Relaxed structures: Cmcm ZrSi2(021) on Cmcm HfSi2(021)

1 cell of ZrSi2(021) on 1 of HfSi2(021), with [100] along [100]; the film is strained by −0.9% and −1.6% in the plane and +0.8% along its normal. The learned potential PET-MAD placed the film on the substrate, for up to three pairs of terminations. DFT then relaxed up to 6 Å on each side of the interface, with the rest of the substrate held and the rest of the film rigid, and the same atoms of each slab alone.

The interface (8 Hf, 32 Si and 8 Zr atoms), relaxed in r2SCAN+rVV10:
48
Lattice="3.6495 0 0 1.8248 8.1304 0 0 0 38.4" pbc="T T F"
Si 1.829 4.949 6.581
Si 1.827 1.181 7.019
Hf 3.652 6.688 7.691
Hf 3.649 3.204 7.861
Si 3.652 0.478 8.519
Si 1.826 5.131 8.905
Si 1.825 2.928 9.826
Si 3.65 7.724 10.247
Hf 3.65 5.036 10.895
Hf 3.649 1.483 11.167
Si 1.825 6.913 11.829
Si 1.825 3.543 12.177
Si 1.825 1.341 13.109
Si 3.645 6.106 13.466
Hf 3.647 3.412 14.149
Hf 1.828 7.983 14.403
Si 1.827 5.287 15.082
Si 1.821 1.908 15.427
Si 3.652 7.837 16.362
Si 3.645 4.473 16.71
Hf 3.645 1.78 17.39
Hf 1.827 6.354 17.651
Si 1.829 3.65 18.337
Si 1.82 0.282 18.675
Si 3.652 6.223 19.619
Si 3.645 2.844 19.968
Zr 3.646 0.146 20.661
Zr 1.827 4.729 20.923
Si 1.828 2.036 21.628
Si 3.646 6.789 21.956
Si 3.652 4.619 22.927
Si 3.646 1.228 23.269
Zr 1.82 6.666 23.956
Zr 1.826 3.118 24.215
Si 1.825 0.424 24.927
Si 3.649 5.174 25.264
Si 3.649 3.006 26.23
Si 1.825 7.755 26.567
Zr 1.823 5.063 27.243
Zr 1.825 1.514 27.512
Si 3.65 6.964 28.185
Si 3.648 3.622 28.611
Si 3.65 1.429 29.535
Si 1.828 6.09 29.909
Zr 1.824 3.378 30.631
Zr 3.652 8.013 30.794
Si 3.651 5.401 31.4
Si 3.651 1.627 31.869

The slab of Cmcm HfSi2(021) alone (8 Hf and 16 Si atoms), relaxed in r2SCAN+rVV10:
24
Lattice="3.6495 0 0 1.8248 8.1304 0 0 0 25.6" pbc="T T F"
Si 1.829 4.949 6.739
Si 1.827 1.181 7.176
Hf 3.652 6.688 7.848
Hf 3.649 3.204 8.018
Si 3.652 0.478 8.677
Si 1.826 5.131 9.062
Si 1.825 2.928 9.983
Si 3.65 7.724 10.404
Hf 3.65 5.036 11.052
Hf 3.649 1.483 11.324
Si 1.825 6.913 11.986
Si 1.825 3.543 12.334
Si 1.825 1.341 13.266
Si 3.646 6.094 13.646
Hf 3.645 3.404 14.273
Hf 1.829 7.987 14.57
Si 1.831 5.29 15.229
Si 1.82 1.983 15.639
Si 3.648 7.929 16.551
Si 3.644 4.411 16.963
Hf 3.633 1.69 17.598
Hf 1.837 6.35 17.757
Si 1.836 3.732 18.485
Si 3.654 8.098 18.865

The strained slab of Cmcm ZrSi2(021) alone (16 Si and 8 Zr atoms), relaxed in r2SCAN+rVV10:
24
Lattice="3.6495 0 0 1.8248 8.1304 0 0 0 25.6" pbc="T T F"
Si 3.645 6.531 6.673
Si 3.639 2.77 7.088
Zr 3.637 0.148 7.769
Zr 1.838 4.805 7.935
Si 1.827 2.087 8.604
Si 3.649 6.703 8.995
Si 3.653 4.536 9.93
Si 3.643 1.216 10.349
Zr 1.82 6.652 11.009
Zr 1.827 3.116 11.311
Si 1.824 0.416 11.982
Si 3.649 5.166 12.32
Si 3.649 2.998 13.285
Si 1.824 7.747 13.622
Zr 1.823 5.054 14.298
Zr 1.824 1.506 14.568
Si 3.65 6.956 15.241
Si 3.648 3.614 15.666
Si 3.65 1.421 16.591
Si 1.827 6.081 16.965
Zr 1.824 3.369 17.686
Zr 3.651 8.004 17.849
Si 3.65 5.393 18.455
Si 3.651 1.618 18.925
